Relaxed structures from a DFT study of a Si dangling bond (backed by three Si) near the interface of Hf0.5Zr0.5O2/SiO2 on Si(001)

They can include metastable forms and reference structures, such as a clean host or a free molecule. Learned potentials proposed many of the starting structures, and made any amorphous part.

A periodic cell (H3Hf17O130Si122Zr16, charge +1), relaxed in HSE06:
288
Lattice="10.8885 0 0 0 10.8885 0 1.0861 -0.355 38.0228" pbc="T T T"
O 2.827 2.742 0.203
O 8.322 8.124 0.229
Si 4.013 3.859 0.288
Si 9.478 9.267 0.251
Si 1.597 1.707 0.427
Si 2.02 7.062 0.362
Si 4.098 9.42 0.421
Si 7.145 7.045 0.476
Si 7.403 1.687 0.605
Si 9.024 3.496 0.946
Si 0.264 8.158 1.533
Si 2.828 0.057 1.646
Si 8.499 -0.014 1.734
Si 5.627 2.755 1.659
Si 3.041 5.479 1.714
Si 8.318 5.501 1.774
Si 5.619 8.238 1.764
Si 0.127 2.77 1.89
Si 4.27 1.362 3.012
Si 9.832 6.82 3.013
Si 1.558 9.508 3.009
Si 6.999 4.026 3.109
Si 1.595 4.177 3.084
Si 4.375 6.791 3.124
Si 7.05 9.564 3.075
Si 9.796 1.264 3.212
Si 5.648 0.021 4.404
Si 2.944 2.74 4.391
Si 2.947 8.17 4.394
Si 8.43 8.167 4.386
Si 8.389 2.672 4.465
Si 0.236 5.488 4.451
Si 5.719 5.458 4.5
Si 0.299 10.819 4.502
Si 1.628 1.371 5.8
Si 6.996 1.354 5.802
Si 4.305 4.077 5.782
Si 9.758 4.088 5.783
Si 1.594 6.844 5.79
Si 7.096 6.825 5.808
Si 4.305 9.533 5.773
Si 9.761 9.5 5.806
Si 8.387 -0.007 7.124
Si 0.235 2.722 7.14
Si 5.659 2.728 7.148
Si 2.954 5.471 7.122
Si 5.684 8.179 7.138
Si 2.973 0.013 7.166
Si 8.419 5.441 7.174
Si 0.231 8.158 7.171
Si 4.336 1.374 8.529
Si 9.739 1.358 8.486
Si 1.6 4.11 8.482
Si 7.022 4.079 8.506
Si 4.32 6.804 8.497
Si 9.771 6.803 8.542
Si 1.593 9.527 8.506
Si 7.053 9.535 8.505
Si 11.079 -0.025 9.835
Si 2.978 2.78 9.84
Si 5.718 0.017 9.867
Si 8.369 2.703 9.858
Si 5.671 5.442 9.866
Si 11.133 5.438 9.878
Si 2.975 8.178 9.859
Si 8.392 8.17 9.882
Si 1.582 1.378 11.076
Si 9.71 4.084 11.193
Si 1.609 6.818 11.218
Si 7.01 6.813 11.225
Si 4.377 9.533 11.2
Si 7.048 1.353 11.289
Si 4.338 4.102 11.276
Si 9.727 9.533 11.269
Si 2.99 0.086 12.402
Si 11.079 2.652 12.433
Si 2.989 5.516 12.606
Si 8.363 5.46 12.573
Si 5.701 8.179 12.633
Si 11.131 8.169 12.576
Si 8.349 -0.044 12.697
Si 5.697 2.725 12.658
Si 1.549 4.042 13.704
Si 1.69 9.604 13.74
Si 4.298 1.312 13.933
Si 9.8 1.323 13.928
Si 9.75 6.817 13.931
Si 7.032 4.122 14.024
Si 4.274 6.92 14.052
Si 7.022 9.476 14.154
Si 2.639 2.52 15.065
Si 10.952 5.179 15.064
Si 0.576 0.181 15.155
Si 8.738 2.966 15.19
Si 3.298 8.777 15.22
Si 5.115 10.398 15.233
Si 5.87 5.765 15.318
Si 8.261 7.848 15.467
O 1.582 1.39 15.58
O 9.857 4.082 15.652
O 7.082 6.765 15.751
H 0.85 5.801 16.15
O 3.046 3.334 16.406
O 8.182 2.202 16.519
H 5.396 -0.062 16.631
O 11.224 10.251 16.553
O 5.135 5.411 16.723
O 2.512 8.666 16.683
O 8.926 8.108 16.949
Si 1.306 9.374 17.536
O 6.479 3.558 17.896
Si 7.866 2.734 18.017
Si 2.584 3.398 17.956
O 10.048 5.939 17.986
O 1.069 4.007 18.077
Si 5.319 4.654 18.132
Si 9.804 7.526 18.199
O 11.243 8.262 18.215
O 9.225 3.506 18.488
O 2.651 1.918 18.571
O 3.828 4.218 18.624
Si 10.503 4.521 18.644
O 1.983 10.278 18.69
O 7.47 1.527 18.985
O 5.938 5.575 19.309
Si 2.059 0.776 19.531
O 9.033 7.768 19.631
O 11.439 1.259 19.903
O 6.643 10.113 19.993
O 10.714 4.762 20.217
Si 7.52 0.575 20.277
O 9.11 0.269 20.474
Si 6.366 5.222 20.832
O 2.927 0.62 20.876
Si 10.379 1.04 21.076
O 7.814 4.585 21.117
Si 9.204 8.018 21.231
Hf 5.991 8.829 21.32
O 5.275 4.189 21.474
O 6.347 6.697 21.522
O 10.376 8.975 21.604
O 7.06 1.244 21.663
O 3.255 5.79 21.716
Zr 9.718 4.493 21.836
O 10.028 2.431 21.905
O 4.147 8.266 21.942
O 7.855 8.594 22.034
O 9.329 6.617 22.093
O 2.846 3.181 22.203
Si 3.887 4.396 22.24
O 1.555 7.719 22.193
O 11.031 0.305 22.367
Si 3.019 7.214 22.422
O 5.43 10.28 22.613
Hf 3.123 1.075 22.789
O 11.275 4.815 23.182
Zr 0.691 9.254 23.151
O 2.586 10.001 23.306
Zr 7.577 6.66 23.357
Hf 6.575 0.884 23.557
O 4.872 1.946 23.598
O 1.581 1.852 23.758
O 3.839 4.618 23.897
O 6.46 5.044 23.875
Hf 10.428 1.579 23.97
O 8.402 2.009 24.034
O 8.847 4.901 23.967
O 3.338 7.228 24.093
O 5.873 7.632 24.099
Hf 1.839 3.857 24.218
Zr 4.436 9.224 24.162
O 11.461 7.858 24.712
O 10.623 -0.222 24.787
Zr 10.418 6.051 24.772
O 8.71 7.467 24.829
O 6.228 10.19 24.935
Hf 5.031 5.951 25.041
O 3.698 0.351 25.124
Zr 7.501 3.644 25.07
O 10.99 3.091 25.304
O 1.374 5.506 25.494
O 6.561 1.717 25.558
Zr 4.524 2.223 25.756
O 2.693 3.037 25.947
O 5.576 4.049 25.988
Hf 2.139 7.343 26.06
O 3.692 8.794 26.073
O 6.689 6.298 26.386
O 3.748 6.066 26.57
O 8.616 9.772 26.575
O 9.777 6.017 26.653
Zr 6.824 -0.23 26.801
Hf 8.292 7.602 26.832
Hf 10.527 10.463 26.829
O 1.453 0.802 26.93
O 1.262 9.144 26.928
O 7.973 3.769 26.972
Zr 3.018 10.495 26.96
O 9.929 1.488 27.118
Hf 0.916 2.74 27.203
O 4.694 0.926 27.396
O 6.517 8.831 27.628
Zr 6.484 4.947 27.951
O 1.875 6.888 28.102
O 9.956 7.936 28.092
O 7.253 1.162 28.228
O 10.372 3.939 28.274
Hf 8.858 2.522 28.448
O 2.229 3.781 28.392
O 4.895 3.693 28.528
Zr 3.342 5.49 28.552
O 8.02 6.183 28.61
Hf 9.953 5.888 28.797
O 5.187 6.432 28.918
O 2.766 9.711 28.944
O 10.605 10.343 28.925
Zr 11.703 8.532 29.04
Zr 5.583 1.897 29.257
O 0.893 1.889 29.449
O 7.278 3.477 29.479
Hf 5.759 8.361 29.458
O 5.378 10.487 29.701
O 3.715 1.52 29.966
O 11.046 6.956 30.193
O 9.224 1.867 30.335
Hf 2.338 2.981 30.282
O 2.868 5.116 30.444
O 7.362 8.238 30.461
Zr 10.866 0.501 30.643
Hf 3.582 10.379 30.589
O 9.541 4.629 30.898
O 4.419 8.511 30.995
O 0.906 9.375 30.957
O 5.845 2.482 31.338
Zr 7.904 3.261 31.466
O 1.954 0.87 31.681
O 1.066 3.692 31.772
Si 7.712 8.449 32.019
O 3.521 3.407 32.131
Si 10.591 4.498 32.103
O 7.061 4.951 32.167
Hf 11.16 7.876 32.201
O 2.406 7.234 32.341
O 9.174 7.899 32.28
O 9.889 0.128 32.373
O 7.466 9.998 32.394
Zr 2.525 5.206 32.54
Si 4.824 2.607 32.599
O 7.843 1.758 32.75
O 11.241 5.838 32.71
O 3.199 9.866 32.8
O 6.527 7.628 32.863
Si 8.419 0.281 33.008
O 4.237 1.147 33.013
Hf 4.061 7.987 33.035
Si 2.729 0.501 33.077
O 4.749 5.991 33.057
Si 6.394 5.978 33.182
O 9.844 3.625 33.28
O 5.42 3.316 33.947
O 11.202 8.711 34.015
O 1.888 0.846 34.385
O 2.442 5.23 34.509
O 8.268 0.085 34.634
O 7.223 5.843 34.587
Si 10.009 3.459 34.916
O 3.424 7.653 34.909
O 8.826 2.504 35.433
O 11.511 2.913 35.367
O 9.282 7.459 35.351
Si 10.774 8.141 35.441
O 3.493 2.524 35.477
Si 5.114 2.794 35.466
O 9.625 4.901 35.536
Si 2.462 6.487 35.52
O 6.218 1.588 35.633
Si 1.963 1.95 35.57
Si 8.484 6.074 35.583
Si 7.824 1.247 35.651
O 11.847 7.004 35.847
O 5.434 3.796 36.721
O 10.81 9.229 36.689
O 1.897 1.198 37.014
O 2.899 5.915 36.988
O 7.799 6.074 37.064
O 8.155 0.745 37.153
H 5.842 9.638 37.242
O 4.118 7.919 37.981

A periodic cell (H3Hf17O130Si122Zr16, net moment 1 μB), relaxed in HSE06:
288
Lattice="10.8885 0 0 0 10.8885 0 1.0861 -0.355 38.0228" pbc="T T T"
O 2.873 2.713 0.165
O 8.327 8.113 0.22
Si 4.042 3.844 0.298
Si 9.474 9.261 0.271
Si 1.622 1.706 0.432
Si 2.021 7.053 0.381
Si 4.119 9.389 0.438
Si 7.201 6.983 0.51
Si 7.496 1.769 0.59
Si 9.15 3.532 0.625
Si 0.257 8.145 1.547
Si 2.845 0.044 1.64
Si 8.494 0.004 1.722
Si 5.676 2.775 1.666
Si 3.038 5.46 1.721
Si 0.112 2.768 1.826
Si 8.328 5.381 1.775
Si 5.641 8.196 1.764
Si 4.281 1.376 2.993
Si 9.798 6.787 2.992
Si 1.539 9.524 3.009
Si 6.948 4.099 3.147
Si 1.565 4.156 3.063
Si 4.35 6.797 3.136
Si 7.046 9.569 3.061
Si 9.793 1.3 3.179
Si 5.642 0.026 4.393
Si 2.93 2.738 4.376
Si 8.363 2.705 4.43
Si 0.222 5.485 4.438
Si 2.921 8.184 4.392
Si 8.415 8.156 4.369
Si 5.659 5.461 4.53
Si 0.264 10.838 4.489
Si 1.612 1.37 5.788
Si 6.995 1.366 5.781
Si 4.259 4.079 5.798
Si 9.741 4.088 5.772
Si 1.575 6.841 5.782
Si 7.067 6.831 5.805
Si 4.294 9.54 5.766
Si 9.743 9.496 5.791
Si 8.371 -0.005 7.11
Si 0.221 2.726 7.13
Si 5.644 2.728 7.135
Si 2.919 5.47 7.132
Si 5.671 8.188 7.136
Si 2.959 0.017 7.158
Si 8.402 5.446 7.161
Si 0.213 8.158 7.16
Si 4.321 1.379 8.522
Si 9.724 1.359 8.474
Si 1.569 4.114 8.489
Si 7.005 4.081 8.495
Si 4.301 6.808 8.49
Si 9.752 6.807 8.535
Si 1.578 9.528 8.496
Si 7.035 9.546 8.501
Si 11.063 -0.022 9.825
Si 8.354 2.706 9.849
Si 2.961 2.784 9.834
Si 5.701 0.024 9.866
Si 5.655 5.445 9.857
Si 11.106 5.442 9.882
Si 2.958 8.181 9.854
Si 8.374 8.176 9.875
Si 1.567 1.38 11.07
Si 9.69 4.085 11.193
Si 1.592 6.821 11.215
Si 6.993 6.816 11.218
Si 4.361 9.536 11.197
Si 7.033 1.359 11.285
Si 4.323 4.106 11.27
Si 9.713 9.537 11.263
Si 2.973 0.088 12.398
Si 11.065 2.655 12.43
Si 2.973 5.519 12.602
Si 8.344 5.463 12.57
Si 5.687 8.181 12.629
Si 11.115 8.174 12.574
Si 8.336 -0.04 12.692
Si 5.682 2.731 12.654
Si 1.536 4.043 13.703
Si 1.675 9.608 13.741
Si 4.284 1.315 13.927
Si 9.787 1.325 13.927
Si 9.735 6.818 13.927
Si 7.017 4.125 14.025
Si 4.262 6.921 14.05
Si 7.009 9.479 14.149
Si 2.628 2.522 15.063
Si 10.937 5.181 15.06
Si 0.565 0.187 15.157
Si 8.726 2.969 15.188
Si 3.287 8.78 15.216
Si 5.102 10.401 15.227
Si 5.86 5.77 15.317
Si 8.249 7.85 15.464
O 1.57 1.396 15.59
O 9.843 4.086 15.66
O 7.068 6.77 15.761
H 0.832 5.802 16.149
O 3.043 3.331 16.409
O 8.176 2.206 16.524
H 5.38 -0.06 16.628
O 11.216 10.26 16.562
O 5.13 5.413 16.73
O 2.506 8.672 16.687
O 8.917 8.107 16.952
Si 1.3 9.38 17.535
O 6.478 3.561 17.913
Si 7.865 2.736 18.02
Si 2.584 3.397 17.957
O 10.044 5.942 18
O 1.069 4.008 18.084
Si 5.316 4.658 18.136
Si 9.798 7.531 18.199
O 11.236 8.268 18.219
O 9.225 3.506 18.497
O 2.649 1.92 18.581
O 3.826 4.218 18.63
Si 10.503 4.522 18.648
O 1.976 10.279 18.699
O 7.472 1.531 18.995
O 5.932 5.58 19.317
Si 2.059 0.776 19.536
O 9.031 7.775 19.636
O 11.44 1.262 19.915
O 6.645 10.115 20.003
O 10.716 4.758 20.223
Si 7.522 0.578 20.285
O 9.112 0.27 20.485
Si 6.37 5.224 20.836
O 2.927 0.62 20.883
Si 10.38 1.042 21.087
O 7.818 4.585 21.119
Si 9.207 8.019 21.235
Hf 5.995 8.829 21.33
O 5.28 4.192 21.482
O 6.355 6.699 21.528
O 10.381 8.972 21.613
O 7.062 1.245 21.672
O 3.259 5.791 21.722
Zr 9.722 4.494 21.842
O 10.031 2.431 21.917
O 4.151 8.267 21.942
O 7.86 8.597 22.043
O 9.33 6.617 22.095
O 2.853 3.181 22.211
Si 3.892 4.399 22.247
O 1.559 7.719 22.202
O 11.03 0.303 22.378
Si 3.024 7.216 22.429
O 5.431 10.281 22.623
Hf 3.131 1.074 22.796
O 11.281 4.813 23.189
Zr 0.695 9.254 23.161
O 2.59 10 23.313
Zr 7.584 6.663 23.366
Hf 6.58 0.883 23.568
O 4.879 1.947 23.608
O 1.587 1.85 23.762
O 3.844 4.622 23.902
O 6.466 5.046 23.877
Hf 10.434 1.577 23.983
O 8.408 2.007 24.042
O 8.854 4.902 23.975
O 3.346 7.231 24.098
O 5.879 7.635 24.104
Hf 1.845 3.855 24.226
Zr 4.441 9.227 24.174
O 11.468 7.856 24.721
O 10.63 -0.224 24.797
Zr 10.425 6.049 24.785
O 8.72 7.467 24.837
O 6.237 10.189 24.944
Hf 5.039 5.95 25.047
O 3.707 0.346 25.131
Zr 7.506 3.644 25.076
O 11 3.09 25.312
O 1.384 5.505 25.501
O 6.569 1.716 25.566
Zr 4.533 2.218 25.769
O 2.702 3.034 25.951
O 5.582 4.047 25.988
Hf 2.148 7.34 26.071
O 3.7 8.792 26.083
O 6.7 6.293 26.387
O 3.757 6.065 26.573
O 8.624 9.771 26.587
O 9.787 6.017 26.663
Zr 6.83 -0.232 26.814
Hf 8.302 7.598 26.845
Hf 10.535 10.462 26.844
O 1.464 0.799 26.932
O 1.27 9.141 26.938
O 7.983 3.768 26.975
Zr 3.025 10.491 26.976
O 9.939 1.488 27.125
Hf 0.927 2.736 27.217
O 4.707 0.916 27.401
O 6.524 8.827 27.633
Zr 6.496 4.944 27.958
O 1.893 6.892 28.111
O 9.962 7.933 28.107
O 7.268 1.162 28.235
O 10.384 3.94 28.274
O 2.243 3.779 28.395
Hf 8.871 2.523 28.461
O 4.91 3.686 28.525
Zr 3.353 5.489 28.564
O 8.025 6.186 28.613
Hf 9.958 5.882 28.822
O 5.201 6.425 28.92
O 10.614 10.344 28.934
O 2.773 9.717 28.957
Zr 11.709 8.529 29.056
Zr 5.601 1.901 29.271
O 0.906 1.885 29.445
O 7.295 3.481 29.485
Hf 5.771 8.355 29.468
O 5.399 10.486 29.707
O 3.731 1.52 29.965
O 11.064 6.948 30.197
O 9.244 1.875 30.342
Hf 2.349 2.978 30.288
O 2.887 5.109 30.447
O 7.374 8.227 30.466
Hf 3.605 10.38 30.599
Zr 10.879 0.499 30.659
O 9.553 4.649 30.87
O 4.427 8.504 30.989
O 0.899 9.372 30.968
O 5.849 2.504 31.336
Zr 7.918 3.263 31.488
O 1.966 0.867 31.679
O 1.067 3.694 31.759
Si 7.721 8.436 32.026
O 3.518 3.398 32.139
Si 10.592 4.502 32.087
O 7.076 4.955 32.175
Hf 11.169 7.875 32.227
O 2.413 7.229 32.343
O 9.183 7.881 32.278
O 9.89 0.13 32.377
O 7.478 9.985 32.396
Si 4.832 2.61 32.606
Zr 2.528 5.2 32.557
O 7.83 1.739 32.729
O 11.246 5.832 32.711
O 3.212 9.86 32.787
O 6.53 7.622 32.865
Si 8.419 0.273 33.021
O 4.256 1.135 32.986
Hf 4.069 7.978 33.047
Si 2.746 0.496 33.078
O 4.755 5.985 33.056
O 9.82 3.617 33.235
Si 6.4 5.972 33.197
O 5.428 3.321 33.945
O 11.196 8.719 34.023
O 1.912 0.825 34.386
O 2.452 5.238 34.511
O 8.259 0.082 34.639
O 7.218 5.848 34.602
Si 10.006 3.449 34.89
O 3.427 7.652 34.906
O 11.518 2.896 35.287
O 9.28 7.46 35.343
O 3.493 2.54 35.442
O 8.807 2.504 35.376
Si 5.116 2.8 35.474
O 9.637 4.905 35.473
Si 2.464 6.49 35.535
Si 10.767 8.146 35.457
O 6.208 1.581 35.613
Si 1.969 1.948 35.565
Si 8.493 6.069 35.593
Si 7.817 1.249 35.664
O 11.846 7.003 35.83
O 5.446 3.802 36.718
O 10.813 9.227 36.699
O 1.92 1.204 37.002
O 2.896 5.919 36.993
O 7.837 6.043 37.076
O 8.143 0.779 37.163
H 5.853 9.608 37.252
O 4.12 7.905 37.987

A periodic cell (H3Hf17O130Si122Zr16, charge -1), relaxed in HSE06:
288
Lattice="10.8885 0 0 0 10.8885 0 1.0861 -0.355 38.0228" pbc="T T T"
O 2.859 2.715 0.156
O 8.319 8.114 0.22
Si 9.233 3.637 0.321
Si 4.034 3.839 0.315
Si 9.454 9.273 0.294
Si 1.583 1.737 0.448
Si 2.006 7.059 0.403
Si 7.226 6.95 0.534
Si 4.108 9.392 0.454
Si 7.586 1.885 0.583
Si 2.825 0.058 1.641
Si 0.235 8.145 1.564
Si 8.475 0.041 1.712
Si 5.691 2.779 1.662
Si 8.355 5.301 1.738
Si 3.018 5.454 1.732
Si 10.902 2.813 1.772
Si 5.641 8.186 1.76
Si 4.276 1.388 2.982
Si 1.521 4.133 3.038
Si 9.761 6.764 2.977
Si 1.526 9.531 3.013
Si 7.038 9.581 3.046
Si 6.936 4.124 3.14
Si 4.336 6.799 3.137
Si 9.799 1.313 3.163
Si 5.63 0.03 4.383
Si 2.908 2.74 4.361
Si 8.349 2.71 4.406
Si 0.207 5.483 4.425
Si 2.907 8.187 4.39
Si 8.398 8.155 4.354
Si 5.64 5.461 4.531
Si 0.243 10.841 4.486
Si 1.598 1.371 5.781
Si 6.986 1.372 5.767
Si 4.235 4.08 5.792
Si 9.724 4.087 5.76
Si 1.557 6.838 5.774
Si 7.049 6.836 5.798
Si 4.283 9.545 5.76
Si 9.727 9.492 5.783
Si 8.356 -0.004 7.101
Si 0.205 2.729 7.122
Si 5.629 2.729 7.124
Si 2.9 5.47 7.129
Si 5.658 8.191 7.132
Si 2.945 0.02 7.152
Si 8.387 5.447 7.152
Si 11.086 8.156 7.154
Si 4.31 1.381 8.517
Si 9.709 1.361 8.466
Si 1.551 4.115 8.485
Si 6.991 4.082 8.487
Si 4.286 6.81 8.483
Si 9.737 6.805 8.53
Si 1.563 9.528 8.489
Si 7.022 9.55 8.497
Si 11.05 -0.02 9.819
Si 8.339 2.707 9.844
Si 2.947 2.786 9.829
Si 2.944 8.181 9.85
Si 5.688 0.026 9.864
Si 5.641 5.446 9.851
Si 11.09 5.442 9.881
Si 8.361 8.178 9.87
Si 1.553 1.38 11.066
Si 9.676 4.084 11.192
Si 1.579 6.822 11.213
Si 6.98 6.816 11.214
Si 4.347 9.537 11.194
Si 7.02 1.361 11.283
Si 4.31 4.108 11.265
Si 9.701 9.539 11.259
Si 2.959 0.088 12.397
Si 11.054 2.655 12.429
Si 2.961 5.52 12.601
Si 8.33 5.464 12.568
Si 5.675 8.181 12.627
Si 11.103 8.176 12.572
Si 8.325 -0.038 12.69
Si 5.669 2.733 12.652
Si 1.524 4.044 13.705
Si 1.662 9.609 13.744
Si 4.271 1.316 13.924
Si 9.776 1.327 13.929
Si 9.723 6.819 13.926
Si 7.005 4.126 14.025
Si 4.251 6.921 14.051
Si 7 9.479 14.147
Si 2.617 2.523 15.064
Si 10.924 5.182 15.059
Si 0.555 0.191 15.159
Si 8.716 2.972 15.189
Si 3.277 8.782 15.215
Si 5.092 10.403 15.223
Si 5.852 5.771 15.319
Si 8.238 7.851 15.464
O 1.56 1.399 15.6
O 9.831 4.088 15.669
O 7.059 6.772 15.772
H 0.815 5.803 16.152
O 3.038 3.327 16.415
O 8.168 2.211 16.532
H 5.366 -0.06 16.626
O 11.209 10.268 16.572
O 5.128 5.412 16.737
O 2.501 8.679 16.694
O 8.909 8.106 16.956
Si 1.295 9.386 17.539
O 6.475 3.563 17.933
Si 7.863 2.738 18.027
Si 2.581 3.397 17.961
O 10.04 5.946 18.014
O 1.066 4.01 18.094
Si 5.312 4.662 18.143
Si 9.793 7.536 18.202
O 11.231 8.273 18.225
O 9.223 3.507 18.507
O 2.646 1.923 18.595
O 3.822 4.218 18.637
Si 10.5 4.524 18.655
O 1.969 10.281 18.71
O 7.475 1.531 19.004
O 5.926 5.585 19.326
Si 2.056 0.777 19.548
O 9.029 7.783 19.643
O 11.438 1.264 19.931
O 6.643 10.12 20.017
O 10.715 4.758 20.233
Si 7.521 0.583 20.297
O 9.11 0.273 20.5
Si 6.371 5.229 20.844
O 2.925 0.621 20.896
Si 10.378 1.044 21.102
O 7.819 4.588 21.125
Si 9.207 8.023 21.241
Hf 5.996 8.833 21.345
O 5.281 4.198 21.492
O 6.36 6.704 21.536
O 10.384 8.973 21.623
O 7.06 1.25 21.684
O 3.259 5.795 21.732
O 10.031 2.435 21.93
Zr 9.724 4.497 21.852
O 4.15 8.27 21.943
O 9.329 6.62 22.099
O 7.864 8.603 22.054
O 2.858 3.184 22.222
O 1.56 7.721 22.214
Si 3.893 4.404 22.258
O 11.024 0.304 22.393
Si 3.026 7.221 22.438
O 5.428 10.288 22.636
Hf 3.135 1.076 22.81
O 11.284 4.815 23.2
Zr 0.694 9.256 23.176
O 2.589 10.002 23.323
Zr 7.589 6.669 23.378
Hf 6.582 0.888 23.582
O 4.883 1.953 23.62
O 1.589 1.851 23.77
O 3.844 4.629 23.912
O 6.47 5.052 23.881
Hf 10.436 1.579 24.001
O 8.857 4.907 23.985
O 8.411 2.01 24.052
O 3.35 7.24 24.107
O 5.882 7.643 24.11
Hf 1.848 3.856 24.239
Zr 4.441 9.235 24.19
O 11.471 7.858 24.733
O 10.632 -0.223 24.811
Zr 10.427 6.051 24.801
O 8.725 7.473 24.847
O 6.242 10.194 24.956
O 3.712 0.347 25.137
Zr 7.507 3.649 25.087
Hf 5.043 5.955 25.056
O 11.005 3.092 25.323
O 1.389 5.508 25.511
O 6.573 1.719 25.578
Zr 4.537 2.219 25.787
O 2.708 3.034 25.96
O 5.585 4.049 25.989
Hf 2.153 7.343 26.087
O 3.704 8.796 26.097
O 6.707 6.293 26.391
O 3.762 6.069 26.579
O 8.626 9.776 26.602
O 9.792 6.022 26.675
Zr 6.83 -0.228 26.832
O 1.469 0.8 26.934
Hf 8.308 7.602 26.86
Hf 10.536 10.466 26.863
O 7.989 3.773 26.981
O 1.273 9.144 26.95
Zr 3.025 10.492 26.994
O 9.943 1.492 27.137
Hf 0.932 2.737 27.238
O 4.715 0.91 27.408
O 6.526 8.827 27.639
Zr 6.504 4.946 27.969
O 1.908 6.902 28.124
O 9.964 7.937 28.121
O 7.276 1.169 28.245
O 10.391 3.946 28.278
O 2.252 3.784 28.402
Hf 8.879 2.529 28.481
O 4.921 3.685 28.523
Zr 3.36 5.492 28.58
O 8.026 6.198 28.619
Hf 9.958 5.882 28.848
O 5.211 6.424 28.925
O 10.618 10.35 28.946
O 2.772 9.733 28.972
Zr 11.71 8.532 29.075
Zr 5.614 1.911 29.291
O 0.915 1.887 29.442
O 7.306 3.49 29.495
Hf 5.779 8.355 29.48
O 5.416 10.491 29.716
O 3.741 1.526 29.966
O 11.076 6.946 30.202
Hf 2.354 2.979 30.3
O 9.26 1.886 30.353
O 2.904 5.106 30.456
O 7.383 8.233 30.472
Hf 3.624 10.389 30.612
Zr 10.886 0.503 30.681
O 9.558 4.673 30.848
O 4.426 8.502 30.982
O 11.772 9.373 30.983
O 5.846 2.531 31.338
Zr 7.929 3.27 31.519
O 1.97 0.87 31.681
O 1.06 3.701 31.748
Si 7.723 8.429 32.038
Si 10.585 4.509 32.079
O 3.507 3.392 32.154
O 7.079 4.962 32.186
O 2.41 7.228 32.347
O 9.182 7.863 32.281
Hf 11.17 7.878 32.257
O 9.885 0.136 32.385
O 7.485 9.974 32.413
Si 4.832 2.615 32.616
Zr 2.521 5.197 32.579
O 7.808 1.719 32.708
O 11.245 5.831 32.713
O 3.217 9.858 32.773
O 6.518 7.621 32.859
Si 8.415 0.27 33.041
O 4.267 1.125 32.959
Si 2.754 0.493 33.082
O 4.748 5.982 33.056
Hf 4.067 7.974 33.058
O 9.787 3.613 33.195
Si 6.393 5.973 33.211
O 5.43 3.322 33.951
O 11.18 8.737 34.032
O 1.931 0.796 34.394
O 2.453 5.255 34.519
O 7.196 5.872 34.616
O 8.254 0.093 34.654
Si 9.996 3.454 34.884
O 3.423 7.661 34.905
O 11.524 2.884 35.174
O 8.763 2.53 35.309
O 9.263 7.485 35.342
O 3.484 2.546 35.414
O 9.636 4.941 35.38
Si 5.109 2.799 35.488
Si 10.751 8.164 35.475
O 6.195 1.576 35.612
Si 1.961 1.949 35.556
Si 8.491 6.083 35.596
Si 2.455 6.505 35.552
Si 7.812 1.267 35.683
O 11.835 7.018 35.815
O 5.435 3.803 36.725
O 10.806 9.236 36.714
O 1.915 1.215 36.99
O 2.886 5.936 37.001
O 7.86 6.03 37.081
O 8.16 0.839 37.178
H 5.835 9.608 37.262
O 4.105 7.911 37.999
